Orthorhombic Sr2Y2AgAuSe6 from first principles

This crystal was built from SrYAgSe3 (Cmcm; itself a constructed crystal) by replacing 50% of the Ag by Au in an ordered pattern.

Our DFT code relaxed the cell in HSE06, with our DFT code's soft PAW datasets, plane waves to 420 eV, Gaussian smearing of 0.02 eV, and energies, forces and stresses corrected to twice the k-points along each axis by r2SCAN's change. A copy was also relaxed with r2SCAN (our DFT code) and r2SCAN+SOC (our DFT code).

Computing times, on virtual CPUs of a shared AMD EPYC server
Method | k-points | One run
HSE06 (our DFT code) | 5×5×2 | 1.8 min on 4 CPUs
r2SCAN (our DFT code) | 6×6×2 | 2.8 min on 1 CPU
r2SCAN-L (VASP) | 6×6×2 | not given
r2SCAN+SOC (our DFT code) | 6×6×2 | 2.3 min on 4 CPUs
HISS (our DFT code) | 5×5×2 | 93 s on 4 CPUs
One run is the wall time to compute the 12-atom cell from scratch, at fixed geometry with those k-points, plus any analysis of its bands, orbitals and charges, which differs between methods. Semilocal runs correct the energies, forces and stresses of HSE06 (our DFT code) and HISS (our DFT code) for a coarse k-mesh, and a single run's time leaves them out.

The crystal is orthorhombic (Amm2). Its primitive cell in fractional coordinates:
a, b, c = 7.21, 7.21, 10.709 Å; α, β, γ = 90°, 90°, 146.47°
Se 0.9106 0.0894 0.25
Se 0.0893 0.9107 0.75
Se 0.6403 0.3597 0.0548
Se 0.3592 0.6408 0.9448
Se 0.3592 0.6408 0.5552
Se 0.6403 0.3597 0.4452
Sr 0.243 0.757 0.25
Sr 0.7557 0.2443 0.75
Y 0.9991 0.0009 0.0029
Y 0.9991 0.0009 0.4971
Au 0.5314 0.4686 0.25
Ag 0.4728 0.5272 0.75

Band gap (eV): HSE06 gives 2.14, r2SCAN gives 1.72, r2SCAN+SOC gives 1.64
Formation energy (eV/atom): HSE06 gives −1.685, r2SCAN gives −1.725, r2SCAN+SOC gives −1.723
Volume per atom (Å³): HSE06 gives 25.63, r2SCAN gives 25.65, r2SCAN+SOC gives 25.62
Harmonic-mean electron mass (m_e): r2SCAN gives 0.829, r2SCAN+SOC gives 0.843

In HSE06 the gap is indirect.

At 0 K, HSE06 finds no imaginary vibration at the zone centre, though PBEsol in our DFT code finds a vibration that is very soft or unstable.